Relaxed structures: P4/nmm PrSF(001) on R-3m RbHoS2(10-11)

8 cells of PrSF(001) on 4 of RbHoS2(10-11), with [010] along [01-1-1]; the film is strained by +0.1% and −2.1% in the plane and +1.1% along its normal. The learned potential PET-MAD placed the film on the substrate, for up to three pairs of terminations. DFT then relaxed up to 6 Å on each side of the interface, with the rest of the substrate held and the rest of the film rigid, and the same atoms of each slab alone.

The interface (48 F, 24 Ho, 48 Pr, 24 Rb and 96 S atoms), relaxed in r2SCAN+rVV10:
240
Lattice="-2.0112 7.693 0 -14.0786 -7.693 0 0 0 56" pbc="T T F"
Rb -12.093 -2.888 7.069
Rb -6.059 4.804 7.069
S -14.047 -0.588 8.056
S -10.087 -0.648 8.095
S -6.002 -0.588 8.056
S -2.042 -0.648 8.095
Ho -14.091 -7.006 9.165
Ho -12.056 0.748 9.208
Ho -8.057 0.687 9.165
Ho -4.011 0.748 9.208
S -12.084 -5.156 9.881
S -10.04 2.476 9.944
S -6.051 2.537 9.881
S -1.995 2.476 9.944
Rb -14.127 -2.714 10.608
Rb -10.006 -2.732 10.633
Rb -6.083 -2.714 10.608
Rb -3.972 4.961 10.633
S -12.078 -0.223 11.66
S -8.033 -0.219 11.65
S -4.033 -0.223 11.66
S -1.999 7.474 11.65
Ho -12.069 -6.191 12.497
Ho -10.053 1.481 12.508
Ho -6.035 1.502 12.497
Ho -2.008 1.481 12.508
S -14.079 -4.59 13.445
S -10.056 -4.59 13.445
S -8.045 3.103 13.445
S -4.023 3.103 13.445
Rb -12.067 -2.103 14.24
Rb -8.045 -2.103 14.24
Rb -4.022 -2.103 14.24
Rb -2.011 5.59 14.24
S -14.079 0.383 15.035
S -10.056 0.383 15.035
S -6.034 0.383 15.035
S -2.011 0.383 15.035
Ho -14.079 -5.687 15.961
Ho -12.067 2.006 15.961
Ho -8.045 2.006 15.961
Ho -4.023 2.006 15.961
S -12.067 -4.064 16.888
S -8.045 -4.064 16.888
S -6.034 3.629 16.888
S -2.011 3.629 16.888
Rb -14.079 -1.577 17.683
Rb -10.056 -1.577 17.683
Rb -6.034 -1.577 17.683
Rb -4.023 6.116 17.683
S -14.079 -6.784 18.478
S -12.067 0.909 18.478
S -8.045 0.909 18.478
S -4.022 0.909 18.478
Ho -12.067 -5.161 19.405
Ho -10.056 2.532 19.405
Ho -6.034 2.532 19.405
Ho -2.011 2.532 19.405
S -14.079 -3.538 20.332
S -10.056 -3.538 20.332
S -8.045 4.155 20.332
S -4.023 4.155 20.332
Rb -12.067 -1.052 21.127
Rb -8.045 -1.052 21.127
Rb -4.023 -1.052 21.127
Rb -2.011 6.641 21.127
S -12.067 -6.258 21.922
S -10.056 1.435 21.922
S -6.034 1.435 21.922
S -2.011 1.435 21.922
Ho -10.049 -4.684 22.826
Ho -14.115 -4.631 22.845
Ho -8.023 3.032 22.88
Ho -4.029 3.101 22.861
S -12.037 -3 23.736
S -6.069 4.707 23.844
S -2.028 4.733 23.754
S -8.039 -3.101 23.86
Rb -9.924 -0.583 24.516
Rb -6.147 -0.587 24.535
Rb -14.226 -0.452 24.588
Rb -1.941 -0.454 24.626
S -12.07 1.816 25.231
S -14.202 -5.661 25.414
S -7.963 1.864 25.407
S -3.972 2.166 25.373
Ho -12.137 -4.154 26.091
Ho -8.01 -4.311 26.297
Ho -1.99 3.874 26.35
Ho -6.043 3.621 26.384
S -13.965 -2.42 27.002
Rb -4.24 -0.179 27.156
S -6.156 -2.716 27.343
S -4.145 5.301 27.253
Rb -11.527 -0.391 27.444
S -10.101 -3.276 27.489
S -9.675 2.151 29.329
S -5.791 2.971 29.312
S -1.101 0.339 29.502
S -13.422 1.262 29.51
S -1.987 3.945 29.452
S -8.638 -1.408 29.694
S -12.364 -2.484 29.9
S -4.823 -0.63 29.948
Pr -4.389 5.49 30.248
Pr -9.972 -3.937 30.324
Pr -6.245 -3.067 30.27
Pr -14.788 -1.152 30.402
Pr -13.726 -5.007 30.57
Pr -7.244 0.817 30.591
Pr -3.389 1.717 30.651
Pr -10.997 -0.117 30.78
F -8.078 -3.548 31.981
F -7.752 2.754 32.015
F -3.931 3.686 32.032
F -6.291 4.996 31.992
F -2.567 6.026 31.971
F -13.276 -6.926 32.088
F -11.853 -4.527 32.113
F -14.326 -3.059 32.117
F -5.355 1.362 32.147
F -11.495 1.831 32.106
F -1.523 2.243 32.141
F -10.437 -2.07 32.194
F -6.743 -1.121 32.169
F -12.962 -0.574 32.163
F -2.873 -0.165 32.168
F -9.107 0.428 32.179
Pr -4.819 -0.658 33.632
Pr -12.382 -2.566 33.667
Pr -8.582 -1.602 33.708
Pr -1.046 0.303 33.71
Pr -13.388 1.308 33.722
Pr -9.612 2.301 33.716
Pr -5.846 3.231 33.691
Pr -2.077 4.182 33.706
S -13.755 -4.958 34.568
S -9.984 -3.996 34.568
S -6.213 -3.034 34.568
S -14.761 -1.111 34.568
S -10.99 -0.15 34.568
S -7.219 0.812 34.568
S -3.448 1.774 34.568
S -4.454 5.62 34.568
S -12.373 -2.554 36.641
S -8.602 -1.592 36.641
S -4.83 -0.63 36.641
S -1.06 0.331 36.641
S -13.378 1.293 36.641
S -9.607 2.255 36.641
S -5.836 3.216 36.641
S -2.065 4.178 36.641
Pr -13.757 -4.958 37.51
Pr -9.986 -3.996 37.51
Pr -6.215 -3.035 37.51
Pr -14.762 -1.111 37.51
Pr -10.991 -0.15 37.51
Pr -7.22 0.812 37.51
Pr -3.449 1.774 37.51
Pr -4.455 5.62 37.51
F -13.253 -6.881 39.109
F -11.871 -4.477 39.108
F -8.1 -3.515 39.108
F -14.259 -3.034 39.109
F -10.488 -2.073 39.109
F -6.717 -1.111 39.109
F -12.876 -0.63 39.108
F -2.946 -0.149 39.109
F -9.105 0.331 39.108
F -5.334 1.293 39.108
F -11.493 1.774 39.109
F -1.563 2.255 39.108
F -7.722 2.736 39.109
F -3.951 3.697 39.109
F -6.34 5.139 39.108
F -2.569 6.101 39.108
Pr -12.373 -2.553 40.707
Pr -8.602 -1.592 40.707
Pr -4.831 -0.63 40.707
Pr -1.06 0.331 40.707
Pr -13.379 1.293 40.707
Pr -9.608 2.255 40.707
Pr -5.837 3.216 40.707
Pr -2.066 4.178 40.707
S -13.755 -4.958 41.576
S -9.984 -3.996 41.576
S -6.213 -3.034 41.576
S -14.761 -1.111 41.576
S -10.99 -0.15 41.576
S -7.219 0.812 41.576
S -3.448 1.774 41.576
S -4.454 5.62 41.576
S -12.373 -2.554 43.649
S -8.602 -1.592 43.649
S -4.83 -0.63 43.649
S -1.06 0.331 43.649
S -13.378 1.293 43.649
S -9.607 2.255 43.649
S -5.836 3.216 43.649
S -2.065 4.178 43.649
Pr -13.756 -4.959 44.538
Pr -9.985 -3.998 44.538
Pr -6.214 -3.036 44.538
Pr -14.762 -1.113 44.538
Pr -10.991 -0.151 44.538
Pr -7.219 0.81 44.538
Pr -3.448 1.772 44.538
Pr -4.454 5.619 44.538
F -13.25 -6.885 46.185
F -11.864 -4.48 46.175
F -8.093 -3.518 46.175
F -14.256 -3.038 46.185
F -10.485 -2.077 46.185
F -6.714 -1.115 46.185
F -12.87 -0.633 46.175
F -2.942 -0.153 46.185
F -9.099 0.328 46.175
F -5.328 1.29 46.175
F -11.49 1.77 46.185
F -1.557 2.252 46.175
F -7.719 2.732 46.185
F -3.948 3.693 46.185
F -6.333 5.136 46.175
F -2.562 6.098 46.175
Pr -12.367 -2.557 47.837
Pr -8.596 -1.595 47.837
Pr -4.825 -0.634 47.837
Pr -1.054 0.328 47.837
Pr -13.373 1.289 47.837
Pr -9.602 2.251 47.837
Pr -5.831 3.213 47.837
Pr -2.06 4.174 47.837
S -13.75 -4.958 48.789
S -9.979 -3.996 48.789
S -6.208 -3.035 48.789
S -14.755 -1.111 48.789
S -10.984 -0.15 48.789
S -7.213 0.812 48.789
S -3.442 1.774 48.789
S -4.448 5.62 48.789

The strained slab of P4/nmm PrSF(001) alone (48 F, 48 Pr and 48 S atoms), relaxed in r2SCAN+rVV10:
144
Lattice="-2.0112 7.693 0 -14.0786 -7.693 0 0 0 33.6" pbc="T T F"
S -12.379 -2.549 7.239
S -8.608 -1.588 7.239
S -4.837 -0.626 7.239
S -1.066 0.336 7.239
S -13.385 1.297 7.239
S -9.614 2.259 7.239
S -5.843 3.22 7.239
S -2.072 4.182 7.239
Pr -13.762 -4.953 8.191
Pr -9.991 -3.991 8.191
Pr -6.22 -3.03 8.191
Pr -14.768 -1.107 8.191
Pr -10.997 -0.145 8.191
Pr -7.226 0.817 8.191
Pr -3.454 1.778 8.191
Pr -4.46 5.625 8.191
F -13.26 -6.877 9.8
F -11.877 -4.471 9.789
F -8.106 -3.509 9.789
F -14.265 -3.03 9.8
F -10.494 -2.069 9.8
F -6.723 -1.107 9.8
F -12.882 -0.624 9.789
F -2.952 -0.145 9.8
F -9.111 0.337 9.789
F -5.34 1.299 9.789
F -11.5 1.778 9.8
F -1.569 2.26 9.789
F -7.729 2.74 9.8
F -3.958 3.701 9.8
F -6.346 5.145 9.789
F -2.575 6.107 9.789
Pr -12.38 -2.548 11.39
Pr -8.609 -1.586 11.39
Pr -4.838 -0.624 11.39
Pr -1.067 0.337 11.39
Pr -13.386 1.299 11.39
Pr -9.615 2.26 11.39
Pr -5.844 3.222 11.39
Pr -2.073 4.184 11.39
S -13.764 -4.951 12.262
S -9.992 -3.99 12.262
S -6.221 -3.028 12.262
S -14.769 -1.105 12.262
S -10.998 -0.143 12.262
S -7.227 0.818 12.262
S -3.456 1.78 12.262
S -4.462 5.627 12.262
S -12.381 -2.547 14.335
S -8.61 -1.586 14.335
S -4.839 -0.624 14.335
S -1.068 0.338 14.335
S -13.386 1.299 14.335
S -9.615 2.261 14.335
S -5.844 3.222 14.335
S -2.073 4.184 14.335
Pr -13.765 -4.952 15.204
Pr -9.994 -3.99 15.204
Pr -6.223 -3.028 15.204
Pr -14.77 -1.105 15.204
Pr -10.999 -0.144 15.204
Pr -7.228 0.818 15.204
Pr -3.457 1.78 15.204
Pr -4.463 5.626 15.204
F -13.261 -6.875 16.803
F -11.879 -4.471 16.802
F -8.108 -3.509 16.802
F -14.267 -3.028 16.803
F -10.496 -2.066 16.803
F -6.725 -1.105 16.803
F -12.884 -0.624 16.802
F -2.954 -0.143 16.803
F -9.113 0.338 16.802
F -5.342 1.299 16.802
F -11.502 1.78 16.803
F -1.571 2.261 16.802
F -7.731 2.742 16.803
F -3.959 3.703 16.803
F -6.348 5.146 16.802
F -2.577 6.107 16.802
Pr -12.381 -2.547 18.401
Pr -8.61 -1.586 18.401
Pr -4.839 -0.624 18.401
Pr -1.068 0.338 18.401
Pr -13.387 1.299 18.401
Pr -9.616 2.261 18.401
Pr -5.845 3.223 18.401
Pr -2.074 4.184 18.401
S -13.764 -4.951 19.269
S -9.992 -3.99 19.269
S -6.221 -3.028 19.269
S -14.769 -1.105 19.269
S -10.998 -0.143 19.269
S -7.227 0.818 19.269
S -3.456 1.78 19.269
S -4.462 5.627 19.269
S -12.381 -2.547 21.342
S -8.61 -1.586 21.342
S -4.839 -0.624 21.342
S -1.068 0.338 21.342
S -13.386 1.299 21.342
S -9.615 2.261 21.342
S -5.844 3.222 21.342
S -2.073 4.184 21.342
Pr -13.764 -4.953 22.232
Pr -9.993 -3.992 22.232
Pr -6.222 -3.03 22.232
Pr -14.77 -1.107 22.232
Pr -10.999 -0.145 22.232
Pr -7.228 0.816 22.232
Pr -3.456 1.778 22.232
Pr -4.462 5.625 22.232
F -13.258 -6.878 23.879
F -11.872 -4.474 23.868
F -8.101 -3.512 23.868
F -14.264 -3.032 23.879
F -10.493 -2.07 23.879
F -6.722 -1.109 23.879
F -12.878 -0.627 23.868
F -2.951 -0.147 23.879
F -9.107 0.335 23.868
F -5.336 1.296 23.868
F -11.498 1.776 23.879
F -1.565 2.258 23.868
F -7.727 2.738 23.879
F -3.956 3.699 23.879
F -6.341 5.143 23.868
F -2.57 6.104 23.868
Pr -12.376 -2.551 25.53
Pr -8.604 -1.589 25.53
Pr -4.833 -0.628 25.53
Pr -1.062 0.334 25.53
Pr -13.381 1.296 25.53
Pr -9.61 2.257 25.53
Pr -5.839 3.219 25.53
Pr -2.068 4.181 25.53
S -13.758 -4.952 26.483
S -9.987 -3.99 26.483
S -6.216 -3.029 26.483
S -14.764 -1.105 26.483
S -10.992 -0.144 26.483
S -7.221 0.818 26.483
S -3.45 1.78 26.483
S -4.456 5.626 26.483
